Relaxed structures from a DFT study of C on O's site next to W on Hf's site in HfO2 (P21/c); at a 3-fold site of O

They can include metastable forms, forms that only their symmetry keeps from distorting, and reference structures, such as a clean host or a free molecule. Many lattices were held, and may come from another functional. Learned potentials proposed many of the starting structures, and made any amorphous part.

A supercell with the defect (1 C, 31 Hf, 63 O and 1 W atoms), relaxed in r2SCAN:
96
Lattice="1.7293 0 -10.4475 9.3624 0 5.2101 -5.1136 -10.3633 0.0068" pbc="T T T"
C -1.348 -8.766 -9.527
Hf 0.428 -2.36 -9.333
W -2.436 -10.036 -8.941
O -0.757 -6.042 -8.652
O 4.233 -0.911 -8.616
O 1.052 -3.885 -7.95
O 1.043 -9.033 -7.942
O 1.565 -6.521 -7.727
O 1.477 -1.412 -7.679
O -1.847 -9.611 -7.001
O 3.373 -4.316 -7.03
Hf -0.022 -5.402 -6.752
Hf 5.094 -5.4 -6.755
Hf 5.072 -0.232 -6.745
Hf 2.185 -7.996 -6.309
Hf 2.185 -2.821 -6.305
Hf 7.31 -2.805 -6.305
O -1.189 -6.946 -6.064
O 3.913 -6.909 -6.04
O 3.916 -1.745 -6.019
O 0.604 -9.118 -5.34
O 5.654 -9.119 -5.335
O 0.615 -3.931 -5.331
O 5.745 -3.929 -5.335
O 1.103 -6.44 -5.12
O 6.227 -6.438 -5.125
O 1.104 -1.26 -5.091
O 6.225 -1.256 -5.12
O -2.18 -8.645 -4.433
O 2.915 -8.623 -4.41
O 2.93 -3.461 -4.4
O 8.051 -3.445 -4.408
Hf 4.66 -7.555 -4.151
Hf -0.461 -7.559 -4.142
Hf -0.463 -2.373 -4.127
Hf 4.653 -2.378 -4.134
Hf -3.357 -10.144 -3.699
Hf 1.757 -10.146 -3.698
Hf 1.752 -4.968 -3.699
Hf 6.879 -4.963 -3.707
O -1.632 -6.044 -3.428
O 3.477 -6.045 -3.426
O 3.477 -0.868 -3.42
O 8.583 -0.863 -3.435
O 5.343 -9.067 -2.769
O 0.189 -9.026 -2.726
O 5.305 -3.85 -2.723
O 0.185 -3.846 -2.72
O 0.678 -6.519 -2.511
O 5.783 -6.527 -2.515
O 0.673 -1.334 -2.488
O 5.788 -1.334 -2.5
O -2.596 -9.47 -1.83
O 2.511 -9.493 -1.81
O 2.497 -4.309 -1.802
O 7.606 -4.331 -1.799
Hf -0.889 -5.391 -1.529
Hf 4.223 -5.395 -1.534
Hf 4.222 -0.208 -1.53
Hf 9.345 -0.244 -1.537
Hf 1.336 -7.99 -1.101
Hf 6.435 -7.992 -1.11
Hf 1.33 -2.8 -1.086
Hf 6.432 -2.81 -1.087
O -2.067 -6.901 -0.805
O 3.056 -6.906 -0.817
O 3.045 -1.708 -0.801
O 8.152 -1.728 -0.812
O -0.233 -9.094 -0.114
O 4.864 -9.104 -0.133
O -0.242 -3.892 -0.111
O 4.855 -3.919 -0.108
O 0.274 -6.405 0.084
O 5.37 -6.436 0.094
O 5.351 -1.25 0.113
O 0.298 -1.172 0.155
O 2.065 -8.63 0.809
O 2.076 -3.465 0.798
O 7.174 -3.455 0.805
Hf 3.796 -7.555 1.076
Hf -1.267 -7.519 1.085
Hf 3.774 -2.365 1.088
Hf 0.889 -10.139 1.525
Hf 0.904 -4.957 1.523
Hf 5.999 -4.962 1.519
O 2.626 -6.046 1.796
O 7.717 -0.87 1.796
O 4.432 -9.032 2.496
O 4.438 -3.84 2.501
O 4.932 -6.518 2.71
O 4.887 -1.331 2.716
O 1.624 -9.506 3.422
O 6.747 -4.314 3.416
Hf 8.469 -0.218 3.691
Hf 5.569 -8.003 4.128
O 7.323 -1.732 4.416

A supercell with the defect (1 C, 31 Hf, 63 O and 1 W atoms), relaxed in HSE06:
96
Lattice="1.7293 0 -10.4475 9.3624 0 5.2101 -5.1136 -10.3633 0.0068" pbc="T T T"
C -1.336 -8.791 -9.54
Hf 0.425 -2.358 -9.332
W -2.429 -10.034 -8.946
O -0.769 -6.062 -8.634
O 4.225 -0.924 -8.602
O 1.056 -9.033 -7.951
O 1.063 -3.89 -7.959
O 1.555 -6.519 -7.721
O 1.459 -1.416 -7.667
O -1.835 -9.592 -7.022
O 3.385 -4.298 -7.048
Hf -0.026 -5.403 -6.753
Hf 5.09 -5.4 -6.755
Hf 5.066 -0.233 -6.747
Hf 2.189 -7.997 -6.309
Hf 2.189 -2.823 -6.304
Hf 7.314 -2.806 -6.304
O -1.201 -6.927 -6.044
O 3.902 -6.891 -6.022
O 3.903 -1.726 -5.999
O 0.614 -9.117 -5.349
O 5.667 -9.113 -5.344
O 0.626 -3.929 -5.34
O 5.757 -3.928 -5.343
O 1.092 -6.442 -5.113
O 6.217 -6.441 -5.118
O 1.092 -1.26 -5.08
O 6.213 -1.259 -5.112
O -2.17 -8.662 -4.45
O 2.926 -8.641 -4.429
O 2.942 -3.479 -4.418
O 8.063 -3.462 -4.426
Hf 4.657 -7.556 -4.152
Hf -0.466 -7.559 -4.142
Hf -0.468 -2.372 -4.125
Hf 4.648 -2.376 -4.133
Hf -3.352 -10.143 -3.699
Hf 1.761 -10.145 -3.699
Hf 1.757 -4.968 -3.699
Hf 6.884 -4.962 -3.708
O -1.643 -6.061 -3.41
O 3.467 -6.063 -3.408
O 3.465 -0.884 -3.4
O 8.571 -0.88 -3.417
O 5.358 -9.066 -2.779
O 0.199 -9.028 -2.734
O 5.316 -3.853 -2.731
O 0.196 -3.849 -2.728
O 0.667 -6.517 -2.503
O 5.773 -6.526 -2.507
O 0.661 -1.333 -2.478
O 5.776 -1.332 -2.492
O -2.588 -9.454 -1.843
O 2.522 -9.476 -1.83
O 2.508 -4.294 -1.82
O 7.618 -4.313 -1.818
Hf -0.894 -5.392 -1.529
Hf 4.219 -5.396 -1.535
Hf 4.217 -0.208 -1.528
Hf 9.339 -0.246 -1.536
Hf 1.341 -7.991 -1.103
Hf 6.439 -7.994 -1.111
Hf 1.336 -2.801 -1.087
Hf 6.436 -2.811 -1.087
O -2.078 -6.886 -0.785
O 3.044 -6.889 -0.799
O 3.037 -1.695 -0.785
O 8.139 -1.709 -0.792
O -0.222 -9.091 -0.122
O 4.875 -9.102 -0.142
O -0.23 -3.888 -0.119
O 4.867 -3.918 -0.117
O 0.263 -6.405 0.092
O 5.359 -6.438 0.102
O 5.34 -1.25 0.122
O 0.288 -1.171 0.165
O 2.077 -8.648 0.79
O 2.088 -3.48 0.78
O 7.185 -3.473 0.787
Hf 3.791 -7.553 1.076
Hf -1.266 -7.515 1.086
Hf 3.769 -2.363 1.089
Hf 0.894 -10.137 1.525
Hf 0.91 -4.954 1.522
Hf 6.003 -4.961 1.518
O 2.615 -6.062 1.814
O 7.705 -0.888 1.816
O 4.444 -9.033 2.488
O 4.449 -3.843 2.493
O 4.921 -6.516 2.718
O 4.876 -1.331 2.724
O 1.636 -9.488 3.404
O 6.758 -4.297 3.398
Hf 8.464 -0.218 3.694
Hf 5.57 -8.003 4.125
O 7.312 -1.714 4.435

A supercell with the defect (1 C, 31 Hf, 63 O and 1 W atoms), relaxed in PBEsol:
96
Lattice="1.7293 0 -10.4475 9.3624 0 5.2101 -5.1136 -10.3633 0.0068" pbc="T T T"
C -1.341 -8.759 -9.527
Hf 0.43 -2.355 -9.334
W -2.447 -10.035 -8.944
O -0.759 -6.041 -8.65
O 4.23 -0.905 -8.624
O 1.041 -9.031 -7.941
O 1.052 -3.881 -7.947
O 1.566 -6.519 -7.727
O 1.481 -1.408 -7.683
O -1.848 -9.611 -7.008
O 3.376 -4.316 -7.031
Hf -0.02 -5.407 -6.752
Hf 5.097 -5.406 -6.755
Hf 5.073 -0.233 -6.747
Hf 2.183 -8 -6.31
Hf 2.184 -2.826 -6.306
Hf 7.306 -2.809 -6.306
O -1.191 -6.945 -6.062
O 3.913 -6.911 -6.038
O 3.915 -1.744 -6.02
O 0.605 -9.119 -5.339
O 5.657 -9.127 -5.325
O 0.615 -3.932 -5.329
O 5.746 -3.93 -5.333
O 1.103 -6.439 -5.122
O 6.226 -6.438 -5.125
O 1.104 -1.259 -5.094
O 6.223 -1.255 -5.123
O -2.177 -8.647 -4.436
O 2.917 -8.623 -4.411
O 2.933 -3.46 -4.402
O 8.053 -3.444 -4.41
Hf -0.459 -7.554 -4.141
Hf 4.663 -7.549 -4.149
Hf -0.462 -2.369 -4.127
Hf 4.655 -2.372 -4.134
Hf -3.36 -10.139 -3.699
Hf 1.755 -10.141 -3.699
Hf 1.75 -4.963 -3.699
Hf 6.877 -4.958 -3.707
O -1.634 -6.044 -3.426
O 3.476 -6.045 -3.424
O 3.474 -0.867 -3.419
O 8.581 -0.865 -3.433
O 5.341 -9.067 -2.767
O 0.189 -9.025 -2.724
O 0.186 -3.846 -2.719
O 5.305 -3.849 -2.721
O 0.678 -6.52 -2.513
O 5.783 -6.527 -2.516
O 0.672 -1.336 -2.492
O 5.787 -1.335 -2.503
O -2.595 -9.471 -1.829
O 2.513 -9.494 -1.812
O 2.499 -4.31 -1.804
O 7.608 -4.331 -1.8
Hf -0.887 -5.396 -1.529
Hf 4.225 -5.4 -1.533
Hf 4.225 -0.213 -1.529
Hf 9.346 -0.249 -1.536
Hf 1.334 -7.995 -1.101
Hf 6.434 -7.997 -1.111
Hf 1.328 -2.806 -1.087
Hf 6.429 -2.815 -1.087
O -2.069 -6.9 -0.804
O 3.054 -6.907 -0.815
O 3.044 -1.71 -0.802
O 8.15 -1.729 -0.811
O -0.233 -9.095 -0.113
O 4.864 -9.105 -0.13
O -0.242 -3.893 -0.108
O 4.854 -3.92 -0.105
O 0.277 -6.402 0.08
O 5.37 -6.436 0.093
O 5.351 -1.249 0.111
O 0.299 -1.171 0.152
O 2.067 -8.63 0.808
O 2.077 -3.464 0.796
O 7.176 -3.457 0.803
Hf 3.798 -7.55 1.079
Hf -1.265 -7.513 1.085
Hf 3.774 -2.358 1.088
Hf 0.885 -10.133 1.524
Hf 0.902 -4.952 1.522
Hf 5.995 -4.958 1.519
O 2.624 -6.045 1.798
O 7.713 -0.871 1.796
O 4.431 -9.032 2.501
O 4.438 -3.838 2.503
O 4.932 -6.519 2.71
O 4.884 -1.331 2.713
O 1.626 -9.506 3.42
O 6.749 -4.313 3.414
Hf 8.47 -0.224 3.69
Hf 5.57 -8.011 4.136
O 7.321 -1.732 4.417

A supercell with the defect (1 C, 31 Hf, 63 O and 1 W atoms), relaxed in RPBE:
96
Lattice="1.7293 0 -10.4475 9.3624 0 5.2101 -5.1136 -10.3633 0.0068" pbc="T T T"
C -1.37 -8.718 -9.487
Hf 0.433 -2.358 -9.338
W -2.453 -10.029 -8.937
O -0.735 -6.006 -8.686
O 4.248 -0.878 -8.651
O 1.024 -9.031 -7.933
O 1.037 -3.876 -7.939
O 1.581 -6.525 -7.736
O 1.504 -1.403 -7.699
O -1.875 -9.645 -6.97
O 3.35 -4.354 -6.993
Hf -0.019 -5.402 -6.753
Hf 5.1 -5.402 -6.756
Hf 5.073 -0.228 -6.75
Hf 2.182 -7.997 -6.307
Hf 2.183 -2.819 -6.306
Hf 7.305 -2.804 -6.305
O -1.163 -6.983 -6.1
O 3.939 -6.948 -6.074
O 3.942 -1.781 -6.056
O 0.589 -9.123 -5.329
O 5.64 -9.134 -5.314
O 0.6 -3.934 -5.322
O 5.731 -3.934 -5.324
O 1.118 -6.434 -5.131
O 6.242 -6.436 -5.131
O 1.12 -1.256 -5.106
O 6.24 -1.251 -5.133
O -2.202 -8.608 -4.4
O 2.891 -8.586 -4.373
O 2.906 -3.422 -4.366
O 8.029 -3.408 -4.373
Hf -0.456 -7.558 -4.142
Hf 4.662 -7.551 -4.148
Hf -0.459 -2.374 -4.131
Hf 4.657 -2.377 -4.137
Hf -3.361 -10.143 -3.699
Hf 1.754 -10.146 -3.697
Hf 1.748 -4.966 -3.698
Hf 6.876 -4.962 -3.705
O -1.609 -6.009 -3.463
O 3.501 -6.006 -3.462
O 3.502 -0.83 -3.459
O 8.608 -0.828 -3.471
O 5.318 -9.062 -2.754
O 0.174 -9.021 -2.716
O 0.169 -3.841 -2.71
O 5.289 -3.845 -2.712
O 0.694 -6.523 -2.521
O 5.797 -6.528 -2.523
O 0.689 -1.338 -2.504
O 5.804 -1.339 -2.512
O -2.618 -9.508 -1.795
O 2.487 -9.533 -1.773
O 7.582 -4.369 -1.762
O 2.473 -4.344 -1.768
Hf -0.886 -5.393 -1.529
Hf 4.225 -5.394 -1.533
Hf 4.228 -0.209 -1.533
Hf 9.35 -0.244 -1.539
Hf 1.333 -7.991 -1.099
Hf 6.434 -7.99 -1.111
Hf 1.324 -2.8 -1.085
Hf 6.427 -2.811 -1.085
O 3.08 -6.945 -0.853
O -2.044 -6.937 -0.839
O 8.176 -1.766 -0.85
O 3.068 -1.744 -0.838
O -0.251 -9.101 -0.104
O 4.849 -9.109 -0.121
O -0.257 -3.899 -0.101
O 4.838 -3.924 -0.096
O 0.291 -6.401 0.073
O 5.386 -6.432 0.085
O 0.316 -1.168 0.138
O 5.366 -1.247 0.102
O 2.04 -8.592 0.847
O 2.051 -3.43 0.831
O 7.15 -3.42 0.841
Hf 3.801 -7.556 1.078
Hf -1.266 -7.522 1.084
Hf 3.776 -2.363 1.086
Hf 0.884 -10.139 1.526
Hf 0.9 -4.958 1.524
Hf 5.994 -4.963 1.522
O 2.652 -6.008 1.76
O 7.74 -0.834 1.757
O 4.415 -9.028 2.51
O 4.422 -3.834 2.512
O 4.949 -6.525 2.703
O 4.901 -1.333 2.704
O 1.599 -9.545 3.458
O 6.723 -4.351 3.452
Hf 8.473 -0.221 3.686
Hf 5.57 -8.009 4.141
O 7.346 -1.769 4.377

A supercell with the defect (1 C, 47 Hf, 95 O and 1 W atoms), relaxed in r2SCAN:
144
Lattice="-4.2489 10.3633 -5.2169 4.2489 10.3633 5.2169 11.0918 -5.1816 -5.2374" pbc="T T T"
W 7.79 5.509 -8.954
O 6.21 6.478 -7.991
O 6.59 3.771 -7.687
O 6.653 9.016 -7.737
O 8.477 0.857 -7.036
O 8.381 5.934 -7.012
O 3.371 6.055 -7.031
O 8.475 11.215 -7.023
Hf 5.094 4.941 -6.754
Hf 5.091 10.147 -6.755
Hf 7.298 2.36 -6.315
Hf 2.188 7.555 -6.309
Hf 7.303 7.553 -6.33
O 9.042 8.602 -6.077
O 9.029 -1.73 -6.045
O 9.032 3.43 -6.029
O 3.904 3.456 -6.032
O 3.912 8.641 -6.037
O -1.206 8.657 -6.016
O 5.729 6.441 -5.359
O 10.832 6.428 -5.352
O 10.769 -3.94 -5.341
O 10.847 1.249 -5.342
O 5.729 1.251 -5.341
O 0.61 6.447 -5.327
O 0.629 11.631 -5.334
O 5.743 11.619 -5.337
O 10.853 11.644 -5.349
O 6.219 3.923 -5.103
O 1.103 9.115 -5.105
O 6.233 9.104 -5.129
O 8.04 1.724 -4.404
O 2.93 6.907 -4.417
O 8.046 6.901 -4.439
O 2.93 12.099 -4.409
O 8.054 12.101 -4.408
C -2.213 11.964 -4.298
Hf 9.775 -2.376 -4.155
Hf 9.767 7.982 -4.153
Hf 4.653 2.807 -4.139
Hf 9.767 2.799 -4.139
Hf -0.481 7.996 -4.134
Hf 4.656 7.99 -4.149
Hf -0.403 13.211 -4.133
Hf 4.659 13.176 -4.14
Hf 9.791 13.187 -4.122
Hf 6.871 0.212 -3.703
Hf 11.986 0.213 -3.714
Hf 1.751 5.402 -3.698
Hf 6.87 5.395 -3.712
Hf 11.979 5.394 -3.713
Hf 1.754 10.587 -3.7
Hf 6.875 10.585 -3.709
Hf 11.982 10.575 -3.715
Hf 6.872 15.769 -3.702
O 8.598 -0.863 -3.433
O 3.474 4.315 -3.423
O 8.599 4.318 -3.432
O -1.749 9.452 -3.385
O 3.473 9.496 -3.426
O 8.593 9.492 -3.446
O 3.486 14.69 -3.427
O 8.585 14.686 -3.438
O 5.304 1.335 -2.728
O 10.423 1.329 -2.728
O 0.182 6.521 -2.72
O 5.302 6.515 -2.737
O 10.409 6.511 -2.739
O 0.183 11.699 -2.714
O 5.299 11.699 -2.729
O 10.412 11.66 -2.744
O 5.298 16.885 -2.723
O 5.79 -1.332 -2.504
O 0.677 3.846 -2.505
O 5.789 3.845 -2.51
O 10.913 3.841 -2.51
O 0.631 9.033 -2.507
O 5.79 9.028 -2.516
O 10.905 9.013 -2.519
O 0.7 14.221 -2.498
O 5.79 14.212 -2.506
O 2.515 0.891 -1.832
O 7.614 0.859 -1.803
O 2.494 6.05 -1.804
O 7.611 6.044 -1.814
O 12.714 6.035 -1.816
O 2.495 11.225 -1.802
O 7.611 11.223 -1.814
O 2.506 16.432 -1.811
Hf 4.224 -0.207 -1.529
Hf -0.89 4.961 -1.525
Hf 4.22 4.965 -1.535
Hf 9.34 4.965 -1.537
Hf -0.909 10.13 -1.514
Hf 4.221 10.144 -1.533
Hf 9.339 10.143 -1.543
Hf -0.885 15.335 -1.524
Hf 4.222 15.332 -1.528
Hf 1.318 2.36 -1.087
Hf 6.447 2.377 -1.101
Hf 11.566 2.376 -1.088
Hf 1.315 7.555 -1.087
Hf 6.438 7.556 -1.102
Hf 11.55 7.552 -1.1
Hf 1.32 12.732 -1.087
Hf 6.435 12.734 -1.096
Hf 1.329 17.928 -1.085
O 13.314 3.441 -0.82
O 3.045 3.461 -0.804
O 8.173 3.45 -0.823
O 3.038 8.639 -0.818
O 8.161 8.636 -0.825
O 3.043 13.822 -0.815
O 4.864 6.446 -0.121
O 9.979 6.438 -0.124
O 4.862 11.62 -0.116
O 0.249 3.923 0.107
O 10.481 3.928 0.098
O 5.391 3.951 0.084
O 0.242 9.105 0.109
O 5.356 9.109 0.099
O 10.473 9.108 0.095
O 0.236 14.295 0.106
O 5.355 14.293 0.103
O 0.302 19.553 0.152
O 2.061 6.911 0.809
O 7.182 6.916 0.794
O 12.283 6.923 0.802
O 2.055 12.092 0.808
O 7.178 12.085 0.791
O 2.073 17.252 0.795
Hf 3.788 7.991 1.079
Hf 8.907 7.993 1.074
Hf 3.789 13.171 1.08
Hf 6.015 5.416 1.514
Hf 6.004 10.583 1.514
O 2.633 4.332 1.793
O 2.613 9.499 1.793
O 7.726 9.495 1.795
O 2.614 14.674 1.8
O 4.436 6.52 2.495
O 4.43 11.696 2.501
O 4.926 9.029 2.719
Hf 3.356 10.145 3.694
